Relaxed structures from a DFT study of Al(C2H5)Cp adsorbed on Al-terminated θ-CuAl2(001)

They can include metastable forms and reference structures, such as a clean host or a free molecule. Learned potentials proposed many of the starting structures, and made any amorphous part.

A slab (Al65C7Cu24H10), relaxed in rev-vdW-DF2 with the first 48 atoms held:
106
Lattice="12.0884 0 0 0 12.0884 0 0 0 25" pbc="T T F"
Al 3.979 0.957 6
Al 10.023 0.957 6
Al 0.957 2.065 6
Al 7.001 2.065 6
Al 5.088 3.979 6
Al 11.132 3.979 6
Al 2.065 5.088 6
Al 8.11 5.088 6
Al 3.979 7.001 6
Al 10.023 7.001 6
Al 0.957 8.11 6
Al 7.001 8.11 6
Al 5.088 10.023 6
Al 11.132 10.023 6
Al 2.065 11.132 6
Al 8.11 11.132 6
Cu 0 0 7.218
Cu 6.044 0 7.218
Cu 3.022 3.022 7.218
Cu 9.066 3.022 7.218
Cu 0 6.044 7.218
Cu 6.044 6.044 7.218
Cu 3.022 9.066 7.218
Cu 9.066 9.066 7.218
Al 2.065 0.957 8.435
Al 8.11 0.957 8.435
Al 5.088 2.065 8.435
Al 11.132 2.065 8.435
Al 0.957 3.979 8.435
Al 7.001 3.979 8.435
Al 3.979 5.088 8.435
Al 10.023 5.088 8.435
Al 2.065 7.001 8.435
Al 8.11 7.001 8.435
Al 5.088 8.11 8.435
Al 11.132 8.11 8.435
Al 0.957 10.023 8.435
Al 7.001 10.023 8.435
Al 3.979 11.132 8.435
Al 10.023 11.132 8.435
Cu 0 0 9.653
Cu 6.044 0 9.653
Cu 3.022 3.022 9.653
Cu 9.066 3.022 9.653
Cu 0 6.044 9.653
Cu 6.044 6.044 9.653
Cu 3.022 9.066 9.653
Cu 9.066 9.066 9.653
Al 10.017 0.958 10.808
Al 0.972 2.071 10.811
Al 6.965 2.089 10.8
Al 5.065 3.984 10.839
Al 11.162 3.962 10.796
Al 8.125 5.089 10.823
Al 3.965 6.97 10.797
Al 10.021 6.982 10.81
Al 0.964 8.102 10.848
Al 6.969 8.135 10.827
Al 5.06 10.036 10.828
Al 11.135 10.008 10.809
Al 8.117 11.152 10.809
Al 3.981 0.971 10.933
Al 2.076 5.042 10.884
Al 2.095 11.174 10.866
Cu 6.039 0.027 12.101
Cu 12.082 0.008 12.113
Cu 3.026 2.997 12.144
Cu 9.053 3.038 12.109
Cu 0.036 6.043 12.122
Cu 6.09 6.062 12.111
Cu 9.033 9.078 12.12
Cu 2.989 9.062 12.165
Al 8.131 0.941 13.095
Al 11.129 2.175 13.054
Al 6.935 3.881 13.06
Al 10.072 5.078 13.144
Al 2.265 6.796 13.078
Al 8.212 6.94 13.083
Al 5.077 8.1 13.134
Al 11.079 8.081 13.143
Al 0.821 9.939 13.067
Al 6.92 9.999 13.085
Al 9.981 11.162 13.106
Al 4 11.104 13.194
Al 1.641 1.36 13.376
Al 5.043 2.028 13.398
Al 0.934 4.112 13.393
Al 4.331 4.891 13.358
C 3.625 12.07 14.965
C 2.251 0.681 15.182
C 4.62 1.149 15.209
Al 2.696 4.306 15.288
H 1.448 0.016 15.538
H 5.606 0.834 15.585
H 3.758 11.294 15.752
C 2.55 1.816 16.094
C 3.899 2.075 16.11
H 2.966 7.239 16.384
H 1.258 6.785 16.505
H 1.798 2.293 16.727
H 4.397 2.805 16.752
C 2.243 6.661 16.984
C 2.645 5.181 17.08
H 3.631 5.087 17.567
H 1.931 4.637 17.723
H 2.185 7.142 17.974

A slab (Al65C7Cu24H10), relaxed in rev-vdW-DF2 with the first 48 atoms held:
106
Lattice="12.0884 0 0 0 12.0884 0 0 0 25" pbc="T T F"
Al 3.979 0.957 6
Al 10.023 0.957 6
Al 0.957 2.065 6
Al 7.001 2.065 6
Al 5.088 3.979 6
Al 11.132 3.979 6
Al 2.065 5.088 6
Al 8.11 5.088 6
Al 3.979 7.001 6
Al 10.023 7.001 6
Al 0.957 8.11 6
Al 7.001 8.11 6
Al 5.088 10.023 6
Al 11.132 10.023 6
Al 2.065 11.132 6
Al 8.11 11.132 6
Cu 0 0 7.218
Cu 6.044 0 7.218
Cu 3.022 3.022 7.218
Cu 9.066 3.022 7.218
Cu 0 6.044 7.218
Cu 6.044 6.044 7.218
Cu 3.022 9.066 7.218
Cu 9.066 9.066 7.218
Al 2.065 0.957 8.435
Al 8.11 0.957 8.435
Al 5.088 2.065 8.435
Al 11.132 2.065 8.435
Al 0.957 3.979 8.435
Al 7.001 3.979 8.435
Al 3.979 5.088 8.435
Al 10.023 5.088 8.435
Al 2.065 7.001 8.435
Al 8.11 7.001 8.435
Al 5.088 8.11 8.435
Al 11.132 8.11 8.435
Al 0.957 10.023 8.435
Al 7.001 10.023 8.435
Al 3.979 11.132 8.435
Al 10.023 11.132 8.435
Cu 0 0 9.653
Cu 6.044 0 9.653
Cu 3.022 3.022 9.653
Cu 9.066 3.022 9.653
Cu 0 6.044 9.653
Cu 6.044 6.044 9.653
Cu 3.022 9.066 9.653
Cu 9.066 9.066 9.653
Al 3.972 0.944 10.783
Al 10.002 0.953 10.802
Al 0.909 2.074 10.797
Al 6.975 2.067 10.789
Al 5.083 3.974 10.799
Al 11.107 3.989 10.844
Al 8.086 5.118 10.831
Al 10 7.002 10.793
Al 0.972 8.088 10.813
Al 5.119 9.978 10.792
Al 11.164 9.995 10.819
Al 2.083 11.146 10.8
Al 8.11 11.145 10.826
Al 2.097 5.136 10.881
Al 7.011 8.076 10.854
Al 3.994 7.008 10.972
Cu 2.953 2.995 12.081
Cu 9.036 3.069 12.125
Cu 3.031 9.088 12.092
Cu 9.093 9.147 12.108
Cu 0.015 12.075 12.116
Cu 6.059 12.072 12.102
Cu 6.029 6.045 12.243
Cu 12.08 6.029 12.152
Al 6.835 3.697 13.044
Al 0.8 3.841 13.045
Al 9.81 5.293 13.046
Al 2.092 0.904 13.098
Al 8.126 0.964 13.109
Al 11.112 8.111 13.12
Al 0.921 9.994 13.079
Al 6.887 9.952 13.063
Al 3.986 11.146 13.093
Al 10.004 11.23 13.102
Al 4.907 1.896 13.189
Al 11.047 2 13.167
Al 4.043 4.87 13.173
Al 1.813 7.274 13.329
Al 8.018 7.393 13.355
Al 4.993 8.116 13.408
Al 6.867 5.662 14.858
C 2.842 6.798 15.016
C 3.44 5.365 15.058
C 4.112 7.669 15.224
H 2.74 4.572 15.364
H 3.921 8.656 15.673
H 8.394 2.927 15.816
C 4.638 5.486 15.921
H 2.155 6.929 15.882
C 5.02 6.809 16.017
H 8.88 5.33 16.392
H 5.082 4.647 16.463
C 7.849 4.946 16.462
C 7.867 3.424 16.647
H 6.851 2.995 16.679
H 5.808 7.196 16.669
H 7.401 5.432 17.35
H 8.375 3.128 17.58

A slab (Al65C7Cu24H10), relaxed in rev-vdW-DF2 with the first 48 atoms held:
106
Lattice="12.0884 0 0 0 12.0884 0 0 0 25" pbc="T T F"
Al 3.979 0.957 6
Al 10.023 0.957 6
Al 0.957 2.065 6
Al 7.001 2.065 6
Al 5.088 3.979 6
Al 11.132 3.979 6
Al 2.065 5.088 6
Al 8.11 5.088 6
Al 3.979 7.001 6
Al 10.023 7.001 6
Al 0.957 8.11 6
Al 7.001 8.11 6
Al 5.088 10.023 6
Al 11.132 10.023 6
Al 2.065 11.132 6
Al 8.11 11.132 6
Cu 0 0 7.218
Cu 6.044 0 7.218
Cu 3.022 3.022 7.218
Cu 9.066 3.022 7.218
Cu 0 6.044 7.218
Cu 6.044 6.044 7.218
Cu 3.022 9.066 7.218
Cu 9.066 9.066 7.218
Al 2.065 0.957 8.435
Al 8.11 0.957 8.435
Al 5.088 2.065 8.435
Al 11.132 2.065 8.435
Al 0.957 3.979 8.435
Al 7.001 3.979 8.435
Al 3.979 5.088 8.435
Al 10.023 5.088 8.435
Al 2.065 7.001 8.435
Al 8.11 7.001 8.435
Al 5.088 8.11 8.435
Al 11.132 8.11 8.435
Al 0.957 10.023 8.435
Al 7.001 10.023 8.435
Al 3.979 11.132 8.435
Al 10.023 11.132 8.435
Cu 0 0 9.653
Cu 6.044 0 9.653
Cu 3.022 3.022 9.653
Cu 9.066 3.022 9.653
Cu 0 6.044 9.653
Cu 6.044 6.044 9.653
Cu 3.022 9.066 9.653
Cu 9.066 9.066 9.653
Al 3.966 0.95 10.783
Al 0.911 2.097 10.792
Al 6.997 2.061 10.799
Al 5.089 3.953 10.789
Al 2.079 5.087 10.826
Al 8.141 5.064 10.831
Al 3.976 6.981 10.803
Al 10.024 6.978 10.793
Al 0.928 8.143 10.819
Al 7.011 8.085 10.843
Al 5.096 9.976 10.797
Al 11.11 10.038 10.813
Al 2.08 11.15 10.8
Al 11.098 3.99 10.855
Al 8.158 11.164 10.881
Al 10.03 0.972 10.973
Cu 0.022 0.008 12.092
Cu 3.006 3.037 12.102
Cu 6.091 6.015 12.125
Cu 0.081 6.071 12.108
Cu 3.008 9.081 12.117
Cu 6.017 12.02 12.081
Cu 9.067 3.007 12.244
Cu 9.051 9.058 12.152
Al 6.719 3.813 13.045
Al 8.315 6.788 13.045
Al 6.863 9.867 13.045
Al 2.08 0.964 13.093
Al 0.886 3.865 13.062
Al 3.986 5.104 13.108
Al 2.164 6.981 13.102
Al 11.132 8.089 13.121
Al 0.927 9.987 13.079
Al 3.926 11.159 13.098
Al 7.892 1.022 13.173
Al 4.918 1.885 13.188
Al 5.022 8.026 13.166
Al 10.296 10.879 13.329
Al 11.139 1.97 13.408
Al 10.415 4.997 13.355
Al 8.685 3.843 14.859
C 9.82 11.908 15.016
C 8.388 0.419 15.059
C 10.693 1.089 15.224
H 7.594 11.808 15.366
H 11.68 0.897 15.672
H 5.944 5.349 15.832
C 8.511 1.617 15.922
H 9.951 11.221 15.882
C 9.835 1.998 16.017
H 8.347 5.863 16.383
H 7.673 2.062 16.464
C 7.973 4.828 16.462
H 10.222 2.786 16.668
H 6.035 3.812 16.704
C 6.454 4.831 16.662
H 8.472 4.391 17.348
H 6.161 5.341 17.595

A slab (Al65C7Cu24H10), relaxed in rev-vdW-DF2 with the first 48 atoms held:
106
Lattice="12.0884 0 0 0 12.0884 0 0 0 25" pbc="T T F"
Al 3.979 0.957 6
Al 10.023 0.957 6
Al 0.957 2.065 6
Al 7.001 2.065 6
Al 5.088 3.979 6
Al 11.132 3.979 6
Al 2.065 5.088 6
Al 8.11 5.088 6
Al 3.979 7.001 6
Al 10.023 7.001 6
Al 0.957 8.11 6
Al 7.001 8.11 6
Al 5.088 10.023 6
Al 11.132 10.023 6
Al 2.065 11.132 6
Al 8.11 11.132 6
Cu 0 0 7.218
Cu 6.044 0 7.218
Cu 3.022 3.022 7.218
Cu 9.066 3.022 7.218
Cu 0 6.044 7.218
Cu 6.044 6.044 7.218
Cu 3.022 9.066 7.218
Cu 9.066 9.066 7.218
Al 2.065 0.957 8.435
Al 8.11 0.957 8.435
Al 5.088 2.065 8.435
Al 11.132 2.065 8.435
Al 0.957 3.979 8.435
Al 7.001 3.979 8.435
Al 3.979 5.088 8.435
Al 10.023 5.088 8.435
Al 2.065 7.001 8.435
Al 8.11 7.001 8.435
Al 5.088 8.11 8.435
Al 11.132 8.11 8.435
Al 0.957 10.023 8.435
Al 7.001 10.023 8.435
Al 3.979 11.132 8.435
Al 10.023 11.132 8.435
Cu 0 0 9.653
Cu 6.044 0 9.653
Cu 3.022 3.022 9.653
Cu 9.066 3.022 9.653
Cu 0 6.044 9.653
Cu 6.044 6.044 9.653
Cu 3.022 9.066 9.653
Cu 9.066 9.066 9.653
Al 3.987 0.965 10.848
Al 10.017 0.971 10.81
Al 5.119 3.965 10.796
Al 2.052 5.06 10.828
Al 8.105 5.066 10.839
Al 3.953 6.969 10.827
Al 10 6.965 10.8
Al 0.937 8.117 10.809
Al 7 8.125 10.823
Al 5.106 10.021 10.81
Al 11.131 10.017 10.809
Al 2.081 11.135 10.809
Al 8.126 11.162 10.796
Al 0.914 2.095 10.866
Al 7.047 2.077 10.885
Al 11.117 3.981 10.933
Cu 6.046 0.037 12.123
Cu 9.092 3.026 12.144
Cu 12.061 6.039 12.102
Cu 6.027 6.091 12.111
Cu 3.011 9.033 12.12
Cu 9.05 9.053 12.109
Cu 12.081 12.082 12.113
Cu 3.025 2.989 12.165
Al 2.149 0.82 13.067
Al 5.291 2.265 13.078
Al 3.988 5.077 13.134
Al 2.089 6.919 13.085
Al 8.208 6.934 13.06
Al 11.147 8.131 13.095
Al 5.149 8.213 13.083
Al 0.926 9.981 13.106
Al 7.01 10.072 13.144
Al 4.008 11.079 13.143
Al 9.913 11.129 13.054
Al 0.986 4.002 13.195
Al 7.976 0.934 13.395
Al 10.729 1.642 13.375
Al 7.197 4.329 13.355
Al 10.06 5.042 13.399
C 0.019 3.625 14.966
C 11.41 2.251 15.181
C 10.938 4.619 15.21
Al 7.784 2.698 15.289
H 12.076 1.448 15.535
H 11.252 5.604 15.588
H 0.794 3.76 15.753
C 10.275 2.546 16.093
C 10.013 3.894 16.11
H 4.838 2.797 16.355
H 5.408 1.133 16.571
H 9.799 1.792 16.724
H 9.283 4.391 16.754
C 5.459 2.149 16.997
C 6.906 2.659 17.079
H 6.927 3.67 17.521
H 7.495 2.015 17.757
H 4.972 2.113 17.985
